Relaxed surfaces of PrGaTe2 (Cmcm)

Miller indices refer to the conventional cell with roughly a = 4.3 Å, b = 26.5 Å, c = 4.3 Å. A slab's termination, or an adsorbate's site, needn't be the most stable one. Unless it was free, the lattice is the bulk crystal's, which may come from another functional.

A (010) slab (2 Ga, 2 Pr and 4 Te atoms), relaxed in r2SCAN+rVV10:
8
Lattice="4.3769 0 0 0 4.417 0 0 0 26.3758" pbc="T T F"
Te 1.094 0 7.665
Pr 3.283 2.209 8.661
Te 1.094 2.209 11.019
Ga 1.094 0 12.66
Ga 3.283 0 13.716
Te 3.283 2.209 15.357
Pr 1.094 2.209 17.715
Te 3.283 0 18.711

A (111) slab (8 Ga, 8 Pr and 16 Te atoms), relaxed in r2SCAN+rVV10:
32
Lattice="6.2183 0 0 -1.5688 13.3589 0 0 0 26.8703" pbc="T T F"
Te 3.439 10.944 7.893
Te 2.196 4.862 8.442
Ga 1.446 12.524 8.666
Pr 5.328 4.439 8.795
Te -0.874 7.576 8.829
Pr 2.247 8.148 9.21
Ga -0.88 12.122 9.47
Te 4.046 1.499 9.728
Te 0.765 10.396 11.001
Ga 4.012 13.17 11.229
Pr 2.372 3.724 11.55
Te 5.478 4.545 11.798
Te 2.344 6.983 12.085
Pr -0.776 7.825 12.12
Ga 2.44 11.894 12.614
Te 0.932 1.189 12.91
Te 3.888 9.999 13.96
Ga 0.811 12.653 14.257
Pr 5.596 3.363 14.751
Te 2.476 4.205 14.785
Te -0.658 6.643 15.073
Pr 2.448 7.464 15.32
Ga -0.761 11.377 15.642
Te 4.055 0.792 15.869
Te 0.774 9.69 17.142
Ga 4.131 12.425 17.4
Pr 2.573 3.04 17.66
Te 5.694 3.613 18.041
Pr -0.509 6.749 18.076
Ga 1.805 12.023 18.204
Te 2.623 6.326 18.428
Te 1.381 0.244 18.977

A (101) slab (14 Ga, 14 Pr and 28 Te atoms), relaxed in r2SCAN+rVV10:
56
Lattice="6.2183 0 0 0 26.5362 0 0 0 24.887" pbc="T T F"
Te 4.249 5.12 7.55
Te 1.14 8.148 7.55
Te 4.34 15.234 7.83
Te 1.231 24.571 7.83
Pr 1.107 4.985 8.011
Pr 4.217 8.283 8.011
Ga 0.143 13.615 8.448
Ga 3.252 26.189 8.448
Te 2.37 18.626 9.213
Te 5.479 21.178 9.213
Te 2.255 2.135 9.26
Te 5.364 11.134 9.26
Ga 2.467 13.907 9.306
Ga 5.576 25.898 9.306
Pr 5.479 17.894 9.436
Pr 2.37 21.91 9.436
Pr 3.957 4.526 10.805
Pr 0.848 8.742 10.805
Ga 0.731 0.595 10.914
Ga 3.84 12.673 10.914
Te 0.849 5.431 10.974
Te 3.959 7.837 10.974
Te 0.803 15.46 10.982
Te 3.912 24.344 10.982
Te 5.42 2.193 12.444
Te 2.311 11.075 12.444
Ga 5.42 13.776 12.444
Pr 2.311 17.912 12.444
Te 5.42 18.659 12.444
Te 2.311 21.145 12.444
Pr 5.42 21.892 12.444
Ga 2.311 26.029 12.444
Te 3.772 5.431 13.913
Te 0.663 7.837 13.913
Te 3.818 15.46 13.905
Te 0.709 24.344 13.905
Ga 3.89 0.595 13.974
Ga 0.781 12.673 13.974
Pr 0.664 4.526 14.082
Pr 3.773 8.742 14.082
Pr 5.361 17.894 15.451
Pr 2.252 21.91 15.451
Te 2.366 2.135 15.627
Te 5.475 11.134 15.627
Ga 2.154 13.907 15.581
Ga 5.263 25.898 15.581
Te 2.251 18.626 15.674
Te 5.361 21.178 15.674
Ga 4.479 13.615 16.439
Ga 1.369 26.189 16.439
Pr 3.514 4.985 16.876
Pr 0.405 8.283 16.876
Te 0.281 15.234 17.057
Te 3.39 24.571 17.057
Te 0.372 5.12 17.337
Te 3.481 8.148 17.337

A (131) slab (8 Ga, 8 Pr and 16 Te atoms), relaxed in r2SCAN+rVV10:
32
Lattice="6.2183 0 0 1.512 14.0638 0 0 0 26.1747" pbc="T T F"
Te 2.175 1.628 8.085
Pr 5.279 1.054 8.341
Ga 3.055 10.121 8.633
Te 5.255 12.038 8.627
Te 4.048 7.655 8.676
Te 5.413 4.133 8.947
Pr 2.334 4.728 9.409
Ga 6.995 10.27 9.654
Ga 5.6 8.525 10.694
Pr 3.897 13.957 10.93
Te 5.5 0.64 11.304
Te 0.932 6.542 11.626
Te 2.434 11.183 11.703
Te 2.418 3.009 12
Pr 5.524 3.827 12.204
Ga 4.046 9.105 12.516
Ga 2.399 7.682 13.659
Pr 7.139 12.96 13.97
Te 4.027 13.778 14.174
Te 4.011 5.605 14.472
Te 5.513 10.246 14.548
Te 5.651 2.083 14.871
Pr 2.549 2.83 15.245
Ga 7.064 8.262 15.481
Ga 5.668 6.517 16.521
Pr 4.111 12.059 16.765
Te 7.25 12.654 17.227
Te 1.19 4.749 17.547
Ga 3.39 6.666 17.542
Te 2.397 9.132 17.499
Pr 5.873 1.67 17.834
Te 2.759 1.096 18.089
